Relaxed point defects in As5P5Ga2Al8 (C2)

Each is one defect in a periodic cell, named by the atoms that it adds and removes. Nearby atoms may have rearranged, and its site needn't be the most stable one. Unless it was free, the lattice is the bulk crystal's, which may come from another functional.

Si in place of one P atom (Al48As30Ga12P29Si, charge -1), relaxed in r2SCAN:
120
Lattice="12.4652 5.5749 0.0007 -6.2225 2.7875 -12.4654 -6.2326 13.9373 -0.0004" pbc="T T T"
As 6.244 8.361 -12.454
As -6.225 19.505 -12.46
Ga -4.35 6.925 -11.849
Ga 1.881 9.731 -11.826
Ga -4.354 12.511 -11.832
Ga -10.58 15.308 -11.822
Ga 1.878 15.299 -11.836
Ga -4.356 18.076 -11.834
As -2.479 8.353 -11.177
As 3.758 11.146 -11.162
As -8.715 11.153 -11.184
As -2.483 13.93 -11.155
As -8.706 16.723 -11.16
As -2.482 19.487 -11.169
Al -0.622 6.917 -10.516
Al -6.862 9.714 -10.531
Al 5.62 9.709 -10.501
Al -0.611 12.501 -10.521
Al -6.85 15.277 -10.52
Al -0.612 18.063 -10.519
As -4.965 5.586 -9.921
As 1.257 8.355 -9.903
As -4.971 11.139 -9.908
As 1.268 13.935 -9.902
As -4.974 16.716 -9.897
As 1.261 19.508 -9.898
Al 3.159 6.96 -9.255
Al -3.063 9.763 -9.251
Al -3.085 4.187 -9.234
Al 3.169 12.546 -9.231
Al -3.071 15.332 -9.238
Al 3.162 18.119 -9.25
P 4.984 8.341 -8.667
P -1.233 11.163 -8.663
P -7.453 13.926 -8.658
P 4.999 13.963 -8.678
P -1.228 16.726 -8.651
P -1.235 5.578 -8.649
Al 0.624 4.227 -8.026
Al -5.604 7.027 -8.028
Al 6.862 7.029 -8.027
Al 0.617 9.807 -8.032
Al -5.598 12.576 -8.03
Al 0.635 15.377 -8.028
P -3.704 2.772 -7.431
P 2.502 5.576 -7.432
P -3.712 8.39 -7.447
P 2.477 11.148 -7.441
P -3.729 13.942 -7.426
P 2.507 16.736 -7.43
Al -1.874 6.998 -6.835
Al 4.361 9.78 -6.846
Al -1.86 12.573 -6.843
Al -8.093 15.344 -6.849
Al 4.367 15.347 -6.845
Al -1.861 18.15 -6.844
P 0.006 2.788 -6.232
P 6.236 5.588 -6.232
P 0.003 8.366 -6.234
P -6.225 11.146 -6.233
Si 6.24 11.145 -6.235
P 0.009 13.944 -6.232
Al 1.868 6.988 -5.614
Al -4.354 9.77 -5.62
Al 8.117 9.779 -5.618
Al 1.889 12.571 -5.629
Al -4.361 15.357 -5.62
Al 1.87 18.151 -5.623
P -2.466 5.573 -5.026
P 3.716 8.35 -5.037
P -2.493 11.157 -5.036
P 3.725 13.966 -5.019
P -2.494 16.731 -5.039
P 3.74 19.511 -5.029
Al -0.614 4.224 -4.428
Al 5.611 7.03 -4.436
Al -0.617 9.801 -4.437
Al -6.851 12.579 -4.438
Al 5.616 12.599 -4.44
Al -0.617 15.379 -4.439
P 1.243 5.567 -3.804
P 7.49 8.34 -3.799
P -4.987 8.386 -3.788
P 1.245 11.15 -3.82
P -4.994 13.937 -3.811
P 1.23 16.742 -3.805
Al 3.09 4.185 -3.223
Al -3.158 6.968 -3.232
Al 9.309 6.954 -3.203
Al 3.096 9.76 -3.229
Al -3.15 12.545 -3.221
Al 3.068 15.342 -3.22
As -1.253 2.771 -2.561
As 4.983 5.575 -2.563
As -1.253 8.354 -2.568
As -1.249 13.933 -2.567
As 4.978 16.72 -2.559
As 4.977 11.159 -2.546
Al 6.854 9.705 -1.961
Al 0.629 12.488 -1.955
Al 0.625 1.338 -1.941
Al 6.854 4.137 -1.935
Al 0.627 6.918 -1.944
Al 6.868 15.291 -1.938
As 2.494 2.774 -1.315
As 8.726 5.555 -1.28
As 2.488 8.361 -1.302
As 8.717 11.142 -1.302
As -3.742 11.157 -1.29
As 2.483 13.926 -1.299
Ga -1.876 4.149 -0.635
Ga 4.363 6.944 -0.634
Ga -1.87 9.732 -0.644
Ga 4.356 12.503 -0.623
Ga -1.872 15.297 -0.633
Ga 4.368 18.082 -0.622
As -0.001 5.569 -0.004
As 6.235 8.366 -0.002
As 0.003 11.151 -0.004
As 6.23 13.934 -0.001

Si in place of one P atom (Al48As30Ga12P29Si, charge +1), relaxed in r2SCAN:
120
Lattice="12.4652 5.5749 0.0007 -6.2225 2.7875 -12.4654 -6.2326 13.9373 -0.0004" pbc="T T T"
As 6.244 8.366 -12.454
As -6.231 13.929 -12.461
As -0.001 16.715 -12.464
As -6.239 8.351 -12.444
Ga -4.356 6.947 -11.829
Ga 1.887 9.726 -11.831
Ga -4.354 12.516 -11.83
Ga -10.582 15.302 -11.817
Ga 1.87 15.286 -11.832
Ga -4.357 18.071 -11.834
As -2.484 8.35 -11.163
As -8.734 11.14 -11.169
As 3.751 11.147 -11.16
As -2.483 13.928 -11.17
As -8.711 16.723 -11.166
As -2.493 19.491 -11.178
Al -0.607 6.913 -10.524
Al -6.858 9.711 -10.514
Al 5.602 9.699 -10.505
Al -0.617 12.495 -10.523
Al -6.855 15.273 -10.516
Al -0.621 18.059 -10.518
As 1.256 8.36 -9.903
As -4.981 11.141 -9.894
As 1.253 13.933 -9.898
As -4.98 16.714 -9.903
As 1.251 19.505 -9.902
As -4.99 5.576 -9.845
Al 3.153 6.948 -9.259
Al -3.064 9.775 -9.258
Al -3.062 4.18 -9.24
Al 3.148 12.534 -9.232
Al -3.077 15.332 -9.242
Al 3.154 18.116 -9.239
P -1.229 5.58 -8.653
P 4.976 8.331 -8.67
P -1.242 11.162 -8.654
P -7.462 13.922 -8.661
P -1.24 16.724 -8.653
P 4.977 13.948 -8.628
Al 0.626 4.217 -8.028
Al 6.853 7.014 -8.03
Al -5.58 7.094 -8.02
Al 0.607 9.801 -8.031
Al -5.605 12.587 -8.022
Al 0.624 15.378 -8.024
P -3.7 2.75 -7.451
P 2.494 5.571 -7.435
P -3.706 8.395 -7.414
P 2.459 11.147 -7.435
P -3.733 13.941 -7.427
P 2.491 16.739 -7.424
Al 4.313 9.748 -6.869
Al -8.081 15.333 -6.851
Al -1.854 6.988 -6.835
Al -1.867 12.577 -6.835
Al 4.351 15.377 -6.821
Al -1.871 18.144 -6.843
P 6.228 5.578 -6.234
P -0.001 8.363 -6.229
Si 6.207 11.078 -6.184
P -6.231 11.155 -6.226
P 0.001 13.945 -6.23
P -6.229 16.72 -6.231
Al 8.174 9.758 -5.657
Al 1.858 6.976 -5.623
Al -4.361 9.801 -5.601
Al 1.866 12.565 -5.621
Al -4.358 15.357 -5.618
Al 1.865 18.154 -5.617
P -2.461 5.57 -5.023
P 3.708 8.333 -5.024
P -2.496 11.16 -5.027
P 3.693 13.977 -5.008
P -2.498 16.729 -5.029
P 3.74 19.509 -5.033
Al 5.604 12.677 -4.463
Al -0.603 4.215 -4.43
Al 5.61 7.016 -4.45
Al -0.63 9.792 -4.434
Al -6.85 12.588 -4.429
Al -0.621 15.378 -4.434
P 1.241 5.565 -3.797
P 7.478 8.343 -3.818
P -4.989 8.394 -3.78
P 1.227 11.14 -3.809
P -4.993 13.939 -3.805
P 1.223 16.745 -3.805
Al 3.084 4.181 -3.217
Al -3.167 6.958 -3.228
Al 9.323 6.958 -3.222
Al 3.071 9.751 -3.241
Al -3.148 12.547 -3.213
Al 3.055 15.359 -3.201
As -1.254 2.775 -2.558
As 4.976 5.569 -2.555
As -1.27 8.345 -2.555
As 4.98 11.123 -2.585
As -1.251 13.934 -2.559
As 4.975 16.727 -2.553
Al 6.866 9.694 -1.973
Al 0.628 1.34 -1.941
Al 6.861 4.137 -1.939
Al 0.617 6.911 -1.947
Al 0.621 12.483 -1.948
Al 6.863 15.298 -1.922
As 2.485 2.778 -1.277
As 8.724 5.568 -1.289
As 2.476 8.348 -1.282
As 8.71 11.135 -1.295
As -3.748 11.158 -1.28
As 2.476 13.921 -1.297
Ga 4.358 12.509 -0.655
Ga -1.883 4.142 -0.638
Ga 4.362 6.943 -0.646
Ga -1.873 9.722 -0.634
Ga -1.868 15.297 -0.633
Ga 4.373 18.086 -0.622
As 6.228 8.356 0.001
As -0.002 16.719 -0.001

Si in place of one P atom (Al48As30Ga12P29Si, atomic moments summing to 0.5 μB), relaxed in r2SCAN:
120
Lattice="12.4652 5.5749 0.0007 -6.2225 2.7875 -12.4654 -6.2326 13.9373 -0.0004" pbc="T T T"
As -6.23 8.354 -12.455
As 6.243 8.362 -12.454
As -6.221 19.503 -12.463
Ga -4.359 6.939 -11.821
Ga 1.882 9.725 -11.828
Ga -4.356 12.517 -11.832
Ga -10.583 15.307 -11.818
Ga 1.874 15.294 -11.834
Ga -4.354 18.071 -11.836
As -2.478 8.349 -11.167
As -8.723 11.148 -11.177
As 3.755 11.145 -11.163
As -2.478 13.932 -11.177
As -8.708 16.723 -11.16
As -2.485 19.484 -11.174
Al -0.612 6.912 -10.519
Al -6.86 9.718 -10.525
Al 5.605 9.699 -10.502
Al -0.615 12.499 -10.526
Al -6.852 15.276 -10.518
Al -0.616 18.062 -10.519
As -4.984 5.573 -9.851
As 1.259 8.355 -9.902
As -4.973 11.14 -9.902
As 1.261 13.934 -9.901
As -4.974 16.713 -9.902
As 1.258 19.505 -9.9
Al 3.153 6.948 -9.259
Al -3.061 9.771 -9.256
Al -3.067 4.178 -9.23
Al 3.155 12.538 -9.235
Al -3.07 15.333 -9.247
Al 3.159 18.121 -9.247
P 4.98 8.328 -8.671
P -1.237 11.165 -8.659
P -7.454 13.923 -8.659
P -1.232 16.726 -8.652
P -1.227 5.577 -8.65
P 4.984 13.961 -8.649
Al 0.628 4.218 -8.027
Al 6.858 7.016 -8.028
Al -5.591 7.095 -8.014
Al 0.61 9.803 -8.033
Al -5.598 12.584 -8.028
Al 0.631 15.38 -8.028
P -3.697 2.751 -7.442
P 2.499 5.571 -7.432
P -3.701 8.397 -7.422
P 2.466 11.148 -7.44
P -3.727 13.944 -7.431
P 2.498 16.744 -7.43
Al 4.318 9.747 -6.864
Al -1.857 6.989 -6.833
Al -1.861 12.578 -6.84
Al -8.082 15.333 -6.847
Al 4.357 15.376 -6.834
Al -1.866 18.145 -6.841
P 6.232 5.583 -6.232
P 0.004 8.365 -6.231
Si 6.223 11.082 -6.204
P -6.226 11.157 -6.23
P 0.006 13.948 -6.232
P -6.226 16.721 -6.232
Al 1.862 6.978 -5.618
Al -4.352 9.799 -5.608
Al 8.166 9.751 -5.634
Al 1.873 12.568 -5.627
Al -4.357 15.357 -5.62
Al 1.867 18.154 -5.62
P -2.458 5.571 -5.024
P 3.711 8.337 -5.029
P -2.489 11.166 -5.03
P 3.702 13.982 -5.023
P -2.497 16.731 -5.029
P 3.741 19.508 -5.03
Al 5.611 12.679 -4.464
Al -0.606 4.217 -4.427
Al 5.61 7.02 -4.441
Al -0.623 9.797 -4.436
Al -6.85 12.586 -4.431
Al -0.62 15.379 -4.435
P 1.243 5.566 -3.799
P 7.487 8.337 -3.807
P -4.978 8.399 -3.788
P 1.235 11.147 -3.816
P -4.993 13.94 -3.808
P 1.225 16.745 -3.806
Al 3.084 4.182 -3.211
Al -3.158 6.962 -3.228
Al 9.317 6.952 -3.209
Al 3.08 9.755 -3.239
Al -3.149 12.55 -3.215
Al 3.059 15.356 -3.21
As -1.253 2.772 -2.561
As 4.98 5.571 -2.558
As -1.258 8.351 -2.562
As 4.989 11.14 -2.601
As -1.25 13.936 -2.562
As 4.978 16.722 -2.557
Al 6.863 9.698 -1.968
Al 0.622 12.485 -1.951
Al 0.625 1.338 -1.939
Al 6.857 4.137 -1.935
Al 0.624 6.915 -1.944
Al 6.866 15.3 -1.928
As 2.486 2.775 -1.282
As 8.726 5.558 -1.284
As 2.485 8.359 -1.294
As 8.714 11.139 -1.299
As -3.744 11.162 -1.285
As 2.479 13.923 -1.305
Ga 4.363 12.513 -0.657
Ga -1.881 4.145 -0.638
Ga 4.359 6.943 -0.64
Ga -1.875 9.729 -0.64
Ga -1.869 15.298 -0.63
Ga 4.367 18.082 -0.621
As 6.232 8.36 -0.003
As -0.004 11.146 0
As 6.229 13.931 -0.002
